Relaxed point defects in Ca2Ti3O8 (C2/m)

Each is one defect in a periodic cell, named by the atoms that it adds and removes. Nearby atoms may have rearranged, and its site needn't be the most stable one. Unless it was free, the lattice is the bulk crystal's, which may come from another functional.

O in place of one Ca atom (Ca11O49Ti18, charge +2), loosely relaxed in r2SCAN:
78
Lattice="3.5383 0 -9.4589 5.5668 9.1047 -0.0005 5.5668 -9.1047 -0.0005" pbc="T T T"
O 7.781 -4.354 -8.961
O 13.327 -1.344 -8.969
O 13.325 1.323 -8.974
O 7.754 4.37 -8.999
O 7.717 -1.668 -8.91
O 7.71 1.687 -8.902
Ca 5.749 -3.028 -8.71
Ca 5.716 3.015 -8.7
Ca 11.325 -0.05 -8.6
O 3.921 -0.002 -7.57
O 9.547 2.989 -7.577
O 9.565 -2.963 -7.544
O 9.485 -6.066 -7.296
O 9.296 0.005 -7.289
O 9.483 6.067 -7.33
Ti 8.332 -7.571 -7.076
Ti 8.164 -4.732 -7.108
Ti 8.362 -1.653 -7.138
Ti 8.376 1.612 -7.122
Ti 8.165 4.766 -7.145
Ti 8.347 7.594 -7.065
O 6.978 -6.089 -6.928
O 6.972 6.082 -6.906
O 6.993 -3.046 -6.666
O 12.522 -0.005 -6.67
O 7.012 3.091 -6.649
O 6.704 0.23 -6.374
Ca 10.728 -3.096 -5.452
Ca 10.775 3.076 -5.485
O 5.882 0.314 -5.358
O 8.682 -4.392 -5.228
O 8.681 -1.695 -5.222
O 2.995 -1.373 -5.234
O 3.003 1.371 -5.232
O 8.758 1.763 -5.223
O 8.731 4.446 -5.231
Ti 12.885 0.002 -4.758
Ti 7.534 3.158 -4.778
Ti 7.413 -3.046 -4.727
O 6.06 1.405 -4.579
O 5.977 -4.298 -4.229
O 6.045 -1.676 -4.238
O 11.517 -1.346 -4.238
O 11.532 1.338 -4.228
O 5.967 4.189 -4.246
Ca 4.029 -2.897 -4
Ca 9.582 0.008 -3.993
Ca 3.936 2.959 -3.999
O 7.722 -3.031 -2.805
O 2.133 -0.032 -2.819
O 7.663 2.884 -2.849
O 7.672 6.006 -2.656
O 7.681 -6.062 -2.606
O 7.721 -0.003 -2.607
Ti 6.423 -7.507 -2.375
Ti 6.464 -4.667 -2.391
Ti 6.478 -1.397 -2.375
Ti 6.431 4.655 -2.404
Ti 6.457 7.505 -2.398
O 5.197 -6.052 -2.169
Ti 6.524 1.399 -2.184
O 5.195 6.007 -2.199
O 5.235 0.014 -2.15
O 10.717 -0.016 -1.958
O 5.142 -2.981 -1.935
O 5.16 2.893 -1.943
Ca 8.904 -2.999 -0.784
Ca 3.326 -0.002 -0.81
Ca 8.945 3.026 -0.751
O 1.323 -1.364 -0.552
O 6.884 -4.357 -0.511
O 6.894 -1.68 -0.504
O 1.326 1.327 -0.535
O 6.877 4.324 -0.538
O 6.914 1.645 -0.442
Ti 5.552 -3.035 -0.11
Ti 11.054 -0.016 -0.058
Ti 5.49 3.075 -0.065

O in place of one Ca atom (Ca11O49Ti18, charge +4, atomic moments summing to 1.7 μB), loosely relaxed in r2SCAN:
78
Lattice="3.5383 0 -9.4589 5.5668 9.1047 -0.0005 5.5668 -9.1047 -0.0005" pbc="T T T"
O 13.325 -1.361 -8.999
O 13.327 1.342 -8.996
O 7.758 -4.419 -8.939
O 7.707 -1.708 -8.894
O 7.684 1.713 -8.88
O 7.755 4.435 -8.893
Ca 5.729 3.05 -8.662
Ca 5.718 -3.007 -8.638
Ca 11.243 0.036 -8.619
O 3.938 -0.013 -7.689
O 9.546 -3.019 -7.567
O 9.538 3 -7.52
O 9.279 0.007 -7.271
Ti 8.325 -7.63 -7.231
O 9.491 -6.149 -7.238
O 9.483 6.15 -7.191
Ti 8.29 7.614 -7.226
Ti 8.157 -4.795 -7.088
Ti 8.372 -1.619 -7.113
Ti 8.345 1.661 -7.119
Ti 8.147 4.777 -7.049
O 7.032 -6.203 -6.775
O 7.023 6.196 -6.757
O 12.531 0.005 -6.704
O 7.024 -3.178 -6.645
O 7.014 3.124 -6.621
O 6.73 -0.322 -6.417
Ca 10.707 -3.177 -5.474
Ca 10.698 3.166 -5.466
O 3.32 -0.741 -5.254
O 5.999 -0.357 -5.311
O 3.336 0.732 -5.265
O 8.703 -4.499 -5.19
O 8.751 -1.802 -5.22
O 8.671 1.728 -5.191
O 8.694 4.471 -5.17
Ti 7.504 -3.167 -4.762
Ti 12.598 0.021 -4.756
Ti 7.495 3.103 -4.695
O 6.08 -1.53 -4.564
O 11.513 -1.378 -4.311
O 11.48 1.39 -4.3
O 5.925 -4.187 -4.228
O 5.973 1.844 -4.213
O 5.91 4.19 -4.196
Ca 3.983 -2.789 -4.059
Ca 9.476 -0.021 -3.989
Ca 3.929 2.787 -4.003
O 2.068 0.043 -2.883
O 7.642 -2.899 -2.836
O 7.704 3.067 -2.763
O 7.621 -6.019 -2.685
O 7.662 6.063 -2.708
O 7.686 0.05 -2.576
Ti 6.436 -7.464 -2.379
Ti 6.36 -4.634 -2.407
Ti 6.445 4.645 -2.373
Ti 6.442 7.47 -2.396
Ti 6.45 1.423 -2.3
O 5.158 -6.037 -2.203
Ti 6.5 -1.393 -2.225
O 5.205 0.014 -2.181
O 5.189 6.074 -2.218
O 10.702 0.001 -1.993
O 5.13 -2.911 -1.943
O 5.089 3.014 -1.891
Ca 8.904 -3.053 -0.824
Ca 3.348 0.007 -0.806
Ca 8.88 3.036 -0.787
O 1.333 -1.344 -0.576
O 1.312 1.363 -0.567
O 6.845 -4.348 -0.547
O 6.883 -1.656 -0.474
O 6.846 1.721 -0.472
O 6.842 4.406 -0.502
Ti 5.478 -3.093 -0.052
Ti 11.114 -0.011 -0.141
Ti 5.496 3.099 -0.071

O in place of one Ca atom (Ca11O49Ti18, charge -2), loosely relaxed in r2SCAN:
78
Lattice="3.5383 0 -9.4589 5.5668 9.1047 -0.0005 5.5668 -9.1047 -0.0005" pbc="T T T"
Ti 9.145 -3.047 -9.445
Ti 9.137 3.036 -9.429
O 7.767 -4.357 -8.998
O 7.767 -1.708 -8.989
O 13.333 -1.374 -8.979
O 13.303 1.309 -8.992
O 7.763 1.708 -8.981
O 7.772 4.368 -8.976
Ca 5.767 -3.028 -8.702
Ca 11.342 -0.042 -8.716
Ca 5.758 2.997 -8.674
O 9.516 -3.044 -7.567
O 9.528 3.044 -7.571
O 3.849 0.001 -7.541
O 9.458 -6.079 -7.342
O 9.469 -0.004 -7.346
O 9.486 6.075 -7.314
Ti 8.303 -7.525 -7.097
Ti 8.163 -4.665 -7.115
Ti 8.193 -1.398 -7.121
Ti 8.187 1.394 -7.099
Ti 8.197 4.677 -7.122
Ti 8.307 7.54 -7.064
O 6.942 -6.046 -7.019
O 6.998 -0.002 -6.952
O 6.982 6.042 -6.898
O 6.959 -3.066 -6.674
O 12.44 -0.088 -6.691
O 7.001 3.067 -6.645
Ca 10.676 -3.069 -5.525
Ca 10.742 3.015 -5.545
O 8.249 -7.61 -5.255
O 8.687 -4.404 -5.263
O 8.688 -1.714 -5.264
O 8.753 1.709 -5.273
O 2.947 -1.37 -5.212
O 8.759 4.4 -5.235
O 5.055 1.178 -4.898
Ti 12.798 -0.021 -4.806
Ti 7.352 -3.025 -4.738
Ti 7.489 3.085 -4.72
O 6.026 4.327 -4.25
O 6.006 -4.389 -4.245
O 6.071 -1.724 -4.198
O 11.454 -1.358 -4.213
O 11.418 1.302 -4.181
O 6.251 1.601 -4.214
Ca 4.054 -2.931 -4.021
Ca 9.499 -0.021 -3.953
Ca 3.996 2.926 -4.039
O 7.768 -3.079 -2.817
O 2.104 -0.029 -2.822
O 7.776 3.006 -2.815
O 7.686 -6.113 -2.618
O 7.699 6.058 -2.64
O 7.732 -0.046 -2.49
Ti 6.429 -7.514 -2.382
Ti 6.454 -4.672 -2.385
Ti 6.46 -1.459 -2.394
Ti 6.422 4.622 -2.391
Ti 6.48 7.475 -2.392
Ti 6.464 1.368 -2.298
O 5.207 -6.065 -2.119
O 5.234 -0.016 -2.075
O 5.213 6.023 -2.144
O 5.206 -3.05 -1.947
O 10.703 -0.026 -1.919
O 5.218 3.004 -1.949
Ca 8.912 -3.055 -0.778
Ca 3.319 -0.001 -0.769
Ca 8.915 3.037 -0.744
O 6.928 -4.41 -0.513
O 6.938 -1.747 -0.495
O 1.339 -1.358 -0.523
O 1.329 1.316 -0.507
O 6.939 1.699 -0.468
O 6.921 4.372 -0.518
Ti 11.069 -0.022 -0.038

O in place of one Ca atom (Ca11O49Ti18, charge -4), loosely relaxed in r2SCAN:
78
Lattice="3.5383 0 -9.4589 5.5668 9.1047 -0.0005 5.5668 -9.1047 -0.0005" pbc="T T T"
Ti 9.109 -3.043 -9.403
Ti 9.124 3.018 -9.382
O 7.631 -4.198 -9.038
O 7.794 -1.623 -8.959
O 13.236 -1.435 -9.02
O 13.454 1.257 -8.916
O 7.764 1.672 -8.926
O 7.77 4.332 -8.941
Ca 11.362 -0.018 -8.654
Ca 5.712 -2.941 -8.632
Ca 5.745 2.977 -8.581
O 9.262 -5.773 -7.721
O 3.926 -0.382 -7.653
O 9.539 -2.929 -7.571
O 9.504 3.011 -7.515
O 9.515 0.038 -7.26
O 9.483 5.991 -7.236
Ti 8.966 -7.601 -7.055
Ti 7.975 -4.68 -7.1
Ti 8.241 -1.422 -7.087
O 6.735 -5.906 -6.991
Ti 8.183 1.364 -7.043
Ti 8.217 4.612 -7.033
Ti 8.239 7.456 -7.022
O 7.049 -0.042 -6.855
O 6.95 5.957 -6.878
O 5.053 1.609 -6.785
O 12.434 -0.241 -6.65
O 6.952 -2.939 -6.635
O 7.044 3.082 -6.58
Ca 10.66 -3.099 -5.521
Ca 10.675 3.009 -5.467
O 8.651 -4.437 -5.256
O 8.736 -1.741 -5.2
O 2.978 -1.39 -5.188
O 2.858 1.451 -5.241
O 8.686 1.675 -5.175
O 8.727 4.367 -5.153
Ti 12.831 0.018 -4.847
Ti 7.366 -3.01 -4.692
Ti 7.362 2.999 -4.663
O 5.997 -4.382 -4.219
O 6.066 -1.718 -4.172
O 11.49 -1.379 -4.227
O 11.466 1.29 -4.2
O 5.99 4.341 -4.197
O 6.077 1.704 -4.117
Ca 4.057 -2.962 -4.016
Ca 4.041 2.93 -4.008
Ca 9.542 -0.038 -3.945
O 7.773 -3.085 -2.796
O 2.128 -0.01 -2.825
O 7.775 3.056 -2.723
O 7.695 -6.103 -2.62
O 7.717 6.04 -2.637
O 7.719 -0.008 -2.532
Ti 6.407 -4.666 -2.355
Ti 6.444 -1.415 -2.351
Ti 6.474 7.472 -2.419
Ti 6.49 -7.527 -2.343
Ti 6.468 1.42 -2.322
Ti 6.479 4.632 -2.324
O 5.202 -6.089 -2.099
O 5.225 6.03 -2.113
O 5.224 -0.002 -2.045
O 5.206 -3.047 -1.943
O 10.713 -0.085 -1.947
O 5.194 3.003 -1.887
Ca 8.887 -3.126 -0.77
Ca 3.309 0.007 -0.754
O 1.373 -1.373 -0.571
Ca 8.951 3.022 -0.601
O 6.9 -4.401 -0.5
O 6.932 -1.718 -0.5
O 1.336 1.299 -0.523
O 6.9 4.392 -0.455
O 6.963 1.708 -0.432
Ti 10.998 -0.14 -0.041

O in place of one Ca atom (Ca11O49Ti18, charge +1, atomic moments summing to 0.9 μB), loosely relaxed in r2SCAN:
78
Lattice="3.5383 0 -9.4589 5.5668 9.1047 -0.0005 5.5668 -9.1047 -0.0005" pbc="T T T"
O 13.316 -1.349 -8.97
O 13.316 1.318 -8.976
O 7.769 4.371 -9.009
O 7.781 -4.354 -8.95
O 7.712 -1.668 -8.903
O 7.719 1.688 -8.921
Ca 5.76 -3.03 -8.699
Ca 5.726 3.005 -8.696
Ca 11.315 -0.049 -8.621
O 3.903 -0.006 -7.567
O 9.547 2.986 -7.581
O 9.558 -2.959 -7.532
O 9.483 -6.08 -7.301
O 9.302 0.007 -7.291
O 9.483 6.078 -7.333
Ti 8.165 4.755 -7.151
Ti 8.323 -7.57 -7.076
Ti 8.17 -4.728 -7.081
Ti 8.352 -1.646 -7.121
Ti 8.36 1.602 -7.125
Ti 8.339 7.586 -7.063
O 6.976 -6.093 -6.925
O 6.97 6.079 -6.911
O 6.984 -3.046 -6.659
O 12.504 -0.009 -6.667
O 7.022 3.131 -6.667
O 6.687 0.351 -6.45
Ca 10.713 -3.087 -5.451
Ca 10.767 3.052 -5.496
O 5.848 0.458 -5.42
O 8.691 -4.404 -5.241
O 8.685 -1.71 -5.22
O 2.982 -1.388 -5.227
O 2.98 1.372 -5.228
O 8.753 1.766 -5.23
O 8.746 4.442 -5.242
Ti 12.878 -0.007 -4.758
Ti 7.52 3.161 -4.781
Ti 7.364 -3.031 -4.703
O 6.044 1.557 -4.581
O 6.002 -4.378 -4.218
O 6.057 -1.736 -4.195
O 11.508 -1.347 -4.227
O 11.523 1.329 -4.215
O 5.988 4.245 -4.241
Ca 4.056 -2.925 -4.008
Ca 9.565 0.003 -3.994
Ca 3.964 2.96 -4.014
O 7.682 2.913 -2.85
O 7.738 -3.076 -2.794
O 2.133 -0.041 -2.816
O 7.701 -6.093 -2.589
O 7.724 -0.016 -2.598
O 7.69 6.018 -2.649
Ti 6.426 -7.515 -2.364
Ti 6.484 -4.687 -2.393
Ti 6.449 -1.418 -2.404
Ti 6.447 4.66 -2.4
Ti 6.46 7.497 -2.391
O 5.231 0.018 -2.154
Ti 6.536 1.38 -2.233
O 5.202 6.011 -2.18
O 5.206 -6.072 -2.139
O 10.715 -0.026 -1.951
O 5.176 2.918 -1.954
O 5.142 -3.012 -1.928
Ca 8.894 -3.008 -0.783
Ca 3.333 -0.007 -0.806
Ca 8.941 3.031 -0.743
O 6.888 -4.369 -0.493
O 6.891 -1.694 -0.498
O 1.323 -1.369 -0.54
O 1.328 1.31 -0.52
O 6.916 1.644 -0.473
O 6.89 4.327 -0.529
Ti 5.564 -3.04 -0.101
Ti 11.051 -0.023 -0.051
Ti 5.506 3.062 -0.079

O in place of one Ca atom (Ca11O49Ti18, charge +5, atomic moments summing to 2.6 μB), loosely relaxed in r2SCAN:
78
Lattice="3.5383 0 -9.4589 5.5668 9.1047 -0.0005 5.5668 -9.1047 -0.0005" pbc="T T T"
O 13.323 -1.363 -9.012
O 13.326 1.345 -9.012
O 7.755 -4.426 -8.934
O 7.708 -1.71 -8.894
O 7.683 1.712 -8.882
O 7.756 4.443 -8.887
Ca 5.739 3.055 -8.671
Ca 5.728 -3.013 -8.64
Ca 11.239 0.035 -8.598
O 3.952 -0.012 -7.704
O 9.54 -3.029 -7.564
O 9.535 2.998 -7.52
Ti 8.342 -7.609 -7.285
O 9.501 -6.145 -7.259
O 9.29 0.005 -7.265
Ti 8.309 7.604 -7.275
O 9.492 6.151 -7.201
Ti 8.157 -4.788 -7.083
Ti 8.372 -1.618 -7.116
Ti 8.342 1.65 -7.122
Ti 8.143 4.774 -7.044
O 7.052 -6.225 -6.762
O 7.04 6.219 -6.744
O 7.022 -3.188 -6.649
O 12.622 0.01 -6.644
O 7.006 3.133 -6.63
O 6.743 -0.32 -6.421
Ca 10.7 -3.182 -5.496
Ca 10.694 3.173 -5.484
O 6.055 -0.337 -5.295
O 8.703 -4.492 -5.192
O 8.736 -1.801 -5.221
O 3.472 -0.667 -5.218
O 3.501 0.677 -5.23
O 8.65 1.721 -5.196
O 8.689 4.461 -5.172
Ti 7.495 -3.166 -4.766
Ti 12.52 0.021 -4.715
Ti 7.475 3.098 -4.715
O 6.07 -1.529 -4.58
O 11.458 -1.362 -4.32
O 11.424 1.376 -4.305
O 5.916 -4.19 -4.23
O 5.943 1.84 -4.218
O 5.903 4.197 -4.197
Ca 3.983 -2.844 -4.025
Ca 9.422 -0.024 -3.974
Ca 3.928 2.859 -3.947
O 2.073 0.043 -2.935
O 7.629 -2.907 -2.835
O 7.686 3.059 -2.771
O 7.603 -6.018 -2.686
O 7.645 6.064 -2.72
O 7.669 0.049 -2.556
Ti 6.408 -7.434 -2.374
Ti 6.356 -4.608 -2.406
Ti 6.444 4.624 -2.372
Ti 6.417 7.444 -2.392
Ti 6.435 1.422 -2.29
O 5.148 -6.034 -2.208
Ti 6.487 -1.394 -2.211
O 5.196 0.01 -2.184
O 5.177 6.068 -2.223
O 10.704 0 -1.995
O 5.123 -2.926 -1.937
O 5.087 3.029 -1.885
Ca 8.892 -3.057 -0.826
Ca 3.353 0.005 -0.812
Ca 8.874 3.041 -0.795
O 1.333 -1.351 -0.589
O 1.312 1.363 -0.58
O 6.845 -4.348 -0.55
O 6.873 -1.655 -0.463
O 6.84 1.719 -0.468
O 6.848 4.401 -0.506
Ti 11.14 -0.012 -0.163
Ti 5.497 3.102 -0.056
Ti 5.477 -3.099 -0.04

O in place of one Ca atom (Ca11O49Ti18, charge +3, atomic moments summing to 0.9 μB), loosely relaxed in r2SCAN:
78
Lattice="3.5383 0 -9.4589 5.5668 9.1047 -0.0005 5.5668 -9.1047 -0.0005" pbc="T T T"
O 13.322 -1.344 -9.009
O 13.324 1.363 -8.992
O 7.757 -4.44 -8.931
O 7.703 -1.727 -8.904
O 7.691 1.709 -8.889
O 7.763 4.425 -8.882
Ca 11.243 0.054 -8.652
Ca 5.748 3.047 -8.652
Ca 5.712 -3.012 -8.642
O 3.923 0.002 -7.683
O 9.533 -3.032 -7.564
O 9.537 3.013 -7.517
O 9.285 -0.004 -7.3
Ti 8.309 -7.624 -7.222
O 9.49 -6.153 -7.218
O 9.483 6.161 -7.187
Ti 8.278 7.608 -7.234
Ti 8.15 -4.794 -7.073
Ti 8.365 -1.609 -7.122
Ti 8.353 1.664 -7.122
Ti 8.157 4.764 -7.003
O 7.021 6.208 -6.767
O 7.023 -6.198 -6.747
O 12.515 0.013 -6.705
O 7.018 -3.183 -6.64
O 6.984 3.092 -6.633
O 6.721 -0.359 -6.466
Ca 10.707 -3.129 -5.495
O 5.909 -0.428 -5.415
Ca 10.651 3.165 -5.441
O 3.297 -0.747 -5.253
O 3.323 0.728 -5.259
O 8.717 -4.484 -5.188
O 8.751 -1.786 -5.225
O 8.677 1.729 -5.216
O 8.662 4.451 -5.189
Ti 7.51 -3.156 -4.758
Ti 12.583 0.027 -4.755
Ti 7.34 3.01 -4.684
O 6.079 -1.531 -4.577
O 11.498 -1.363 -4.294
O 11.467 1.394 -4.294
O 5.934 -4.192 -4.232
O 6.068 1.706 -4.167
O 5.942 4.327 -4.214
Ca 3.975 -2.827 -4.066
Ca 9.451 -0.004 -3.97
Ca 4.043 2.802 -4.04
O 2.069 0.06 -2.882
O 7.651 -2.909 -2.832
O 7.709 3.099 -2.777
O 7.65 -6.02 -2.72
O 7.678 6.11 -2.68
O 7.703 0.019 -2.497
Ti 6.465 -7.454 -2.386
Ti 6.387 -4.632 -2.414
Ti 6.426 1.42 -2.353
Ti 6.457 4.662 -2.421
Ti 6.436 7.483 -2.376
O 5.179 -6.031 -2.205
Ti 6.508 -1.393 -2.193
O 5.198 6.102 -2.179
O 5.208 -0.02 -2.137
O 10.703 0.028 -1.985
O 5.139 -2.941 -1.937
O 5.102 3.034 -1.92
Ca 8.916 -3.067 -0.801
Ca 3.349 0.008 -0.794
Ca 8.867 3.04 -0.809
O 1.333 -1.319 -0.552
O 1.323 1.38 -0.564
O 6.858 -4.368 -0.543
O 6.858 1.745 -0.469
O 6.854 4.42 -0.508
O 6.884 -1.689 -0.439
Ti 11.116 0.015 -0.139
Ti 5.529 3.111 -0.087
Ti 5.481 -3.119 -0.049

O in place of one Ca atom (Ca11O49Ti18, charge -1, atomic moments summing to 0.9 μB), loosely relaxed in r2SCAN:
78
Lattice="3.5383 0 -9.4589 5.5668 9.1047 -0.0005 5.5668 -9.1047 -0.0005" pbc="T T T"
Ti 9.15 -3.031 -9.439
Ti 9.104 3.053 -9.415
O 7.778 -4.37 -8.983
O 7.768 -1.711 -8.985
O 13.336 -1.36 -8.966
O 13.314 1.319 -8.98
O 7.755 1.717 -8.98
O 7.766 4.385 -8.985
Ca 5.772 -3.034 -8.709
Ca 11.348 -0.048 -8.668
Ca 5.743 3.007 -8.69
O 9.519 -3.031 -7.561
O 9.512 3.05 -7.568
O 3.878 0.005 -7.544
O 9.478 -6.077 -7.311
O 9.463 0.007 -7.318
O 9.494 6.073 -7.313
Ti 8.308 -7.522 -7.081
Ti 8.176 -4.668 -7.11
Ti 8.185 -1.412 -7.111
Ti 8.179 1.382 -7.107
Ti 8.184 4.713 -7.139
Ti 8.345 7.568 -7.055
O 6.967 -6.064 -6.964
O 6.986 -0.006 -6.966
O 6.988 6.069 -6.898
O 6.966 -3.067 -6.674
O 12.491 -0.035 -6.669
O 6.976 3.086 -6.652
Ca 10.681 -3.059 -5.52
Ca 10.725 3.017 -5.541
O 8.682 -1.709 -5.259
O 8.679 1.705 -5.252
O 8.692 -4.396 -5.248
O 2.973 -1.369 -5.208
O 2.85 1.452 -5.217
O 8.733 4.406 -5.225
O 5.266 0.835 -5.055
Ti 12.839 -0.008 -4.775
Ti 7.47 3.129 -4.773
Ti 7.35 -3.03 -4.734
O 6.045 1.611 -4.269
O 5.991 4.305 -4.253
O 5.996 -4.383 -4.247
O 6.061 -1.718 -4.206
O 11.485 -1.35 -4.22
O 11.46 1.312 -4.206
Ca 4.051 -2.933 -4.012
Ca 9.521 -0.014 -3.97
Ca 3.969 2.984 -3.997
O 7.755 -3.079 -2.819
O 2.118 -0.029 -2.813
O 7.699 2.936 -2.839
O 7.685 -6.099 -2.615
O 7.69 6.032 -2.647
O 7.708 -0.016 -2.547
Ti 6.433 -7.504 -2.378
Ti 6.447 -4.657 -2.384
Ti 6.429 -1.453 -2.403
Ti 6.413 4.618 -2.382
Ti 6.481 7.47 -2.393
Ti 6.492 1.37 -2.226
O 5.207 6.019 -2.154
O 5.2 -6.066 -2.139
O 5.222 -0.004 -2.087
O 5.2 -3.037 -1.946
O 10.705 -0.023 -1.928
O 5.201 2.99 -1.94
Ca 8.905 -3.028 -0.786
Ca 3.313 -0.004 -0.757
Ca 8.925 3.036 -0.757
O 6.923 -4.395 -0.517
O 6.934 -1.723 -0.503
O 1.332 -1.363 -0.529
O 1.324 1.323 -0.517
O 6.92 4.356 -0.528
O 6.93 1.678 -0.448
Ti 11.063 -0.019 -0.044

O in place of one Ca atom (Ca11O49Ti18, charge -3, atomic moments summing to 0.9 μB), loosely relaxed in r2SCAN:
78
Lattice="3.5383 0 -9.4589 5.5668 9.1047 -0.0005 5.5668 -9.1047 -0.0005" pbc="T T T"
Ti 9.111 -3.062 -9.392
Ti 9.147 3.012 -9.401
O 7.747 -1.692 -8.953
O 13.253 -1.377 -9.015
O 7.789 1.674 -8.953
O 7.782 4.335 -8.96
O 7.7 -4.328 -8.941
O 13.468 1.334 -8.909
Ca 11.356 -0.002 -8.666
Ca 5.77 2.981 -8.676
Ca 5.735 -2.993 -8.649
O 3.899 -0.301 -7.6
O 9.503 -2.943 -7.539
O 9.542 3.022 -7.534
O 9.494 -5.741 -7.347
O 9.499 0.003 -7.286
O 9.466 6.016 -7.278
Ti 8.633 -7.54 -7.08
Ti 8.217 -1.418 -7.085
Ti 8.184 1.368 -7.067
Ti 8.194 4.629 -7.062
Ti 8.059 -4.673 -7.021
O 4.927 1.527 -7.03
Ti 8.247 7.471 -7.025
O 7.008 -6.13 -6.868
O 7.023 -0.022 -6.888
O 6.937 5.988 -6.91
O 12.528 -0.069 -6.674
O 6.936 -3.013 -6.619
O 7.021 3.051 -6.627
Ca 10.653 -3.092 -5.514
Ca 10.701 3.007 -5.5
O 8.645 -4.383 -5.169
O 8.687 -1.711 -5.204
O 2.929 -1.436 -5.19
O 2.956 1.388 -5.188
O 8.698 1.683 -5.21
O 8.714 4.365 -5.199
Ti 12.865 0.027 -4.812
Ti 7.338 -2.984 -4.67
Ti 7.357 2.996 -4.695
O 5.981 -4.386 -4.211
O 6.02 -1.715 -4.15
O 11.477 -1.365 -4.227
O 11.486 1.3 -4.211
O 6.065 1.7 -4.155
O 6 4.348 -4.218
Ca 4.032 -2.985 -4.005
Ca 4.038 2.96 -3.991
Ca 9.535 -0.019 -3.946
O 7.74 -3.068 -2.774
O 2.124 -0.022 -2.815
O 7.773 3.048 -2.767
O 7.696 -6.093 -2.604
O 7.701 6.056 -2.63
O 7.703 -0.021 -2.536
Ti 6.486 -7.524 -2.354
Ti 6.411 -4.665 -2.36
Ti 6.461 1.411 -2.358
Ti 6.454 7.469 -2.43
Ti 6.418 -1.421 -2.333
Ti 6.462 4.627 -2.344
O 5.207 -6.092 -2.111
O 5.211 6.029 -2.124
O 5.214 0.007 -2.041
O 5.178 -3.06 -1.912
O 10.709 -0.055 -1.932
O 5.206 3.019 -1.906
Ca 8.888 -3.092 -0.752
Ca 3.314 -0.018 -0.745
Ca 8.939 3.024 -0.693
O 6.892 -4.405 -0.483
O 6.908 -1.724 -0.468
O 1.347 -1.379 -0.543
O 1.351 1.291 -0.539
O 6.971 1.709 -0.462
O 6.928 4.383 -0.482
Ti 11.062 -0.126 -0.037

O in place of one Ti atom (Ca12O49Ti17, charge -2), loosely relaxed in r2SCAN:
78
Lattice="3.5383 0 -9.4589 5.5668 9.1047 -0.0005 5.5668 -9.1047 -0.0005" pbc="T T T"
Ti 8.988 -8.966 -9.351
O 13.248 1.308 -9.139
O 7.729 -1.719 -8.992
O 13.306 -1.362 -8.995
O 7.784 1.707 -8.988
O 7.808 4.357 -8.996
O 7.807 -4.429 -8.887
Ca 5.763 -3.034 -8.656
Ca 11.363 0.008 -8.692
Ca 5.799 3.051 -8.722
O 3.975 -0.282 -7.585
O 9.571 2.989 -7.556
O 9.494 -2.933 -7.549
O 9.453 0.007 -7.369
O 9.499 5.993 -7.261
O 9.826 -5.719 -7.136
Ti 8.49 -4.663 -7.061
Ti 8.216 -1.413 -7.115
Ti 8.226 1.419 -7.12
Ti 8.241 4.629 -7.098
Ti 8.238 7.49 -7.14
O 6.957 0.033 -6.923
O 6.979 5.909 -6.938
O 7.008 2.984 -6.672
O 6.932 -2.955 -6.636
O 12.217 -0.591 -6.613
O 7.746 -7.369 -6.437
O 7.164 -6.053 -6.43
Ca 10.748 -2.953 -5.565
Ca 5.046 0.067 -5.595
Ca 10.63 3.037 -5.421
O 8.658 -1.61 -5.252
O 8.743 -4.218 -5.157
O 3.103 -1.26 -5.236
O 2.953 1.462 -5.206
O 8.672 1.669 -5.228
O 8.682 4.348 -5.204
Ti 12.702 -0.086 -4.898
Ti 7.326 -2.976 -4.777
Ti 7.33 3.017 -4.744
O 5.988 -4.324 -4.251
O 11.493 1.296 -4.26
O 5.93 1.715 -4.254
O 6.019 4.401 -4.255
O 5.96 -1.63 -4.241
O 11.5 -1.35 -4.168
Ca 3.988 -2.981 -4.015
Ca 4.018 3.145 -3.997
Ca 9.53 -0.001 -3.908
O 7.697 -2.972 -2.81
O 2.132 0.018 -2.828
O 7.72 3.006 -2.837
O 7.709 -6.064 -2.63
O 7.666 0.012 -2.589
O 7.711 6.069 -2.628
Ti 6.495 -7.566 -2.384
Ti 6.454 -4.68 -2.404
Ti 6.451 -1.413 -2.385
Ti 6.396 1.437 -2.371
Ti 6.477 4.69 -2.391
Ti 6.469 7.54 -2.264
O 5.216 -6.072 -2.218
O 5.179 0.014 -2.135
O 5.224 6.054 -2.099
O 5.134 -3.034 -1.93
O 10.78 -0.004 -1.923
O 5.185 3.039 -1.94
Ca 8.893 -3.043 -0.77
Ca 3.325 0.005 -0.757
Ca 8.94 3.051 -0.814
O 6.9 -4.374 -0.539
O 6.879 -1.696 -0.506
O 1.404 -1.353 -0.517
O 1.346 1.364 -0.514
O 6.907 1.692 -0.533
O 6.956 4.372 -0.521
Ti 5.526 -3.035 -0.044
Ti 5.61 3.042 -0.003
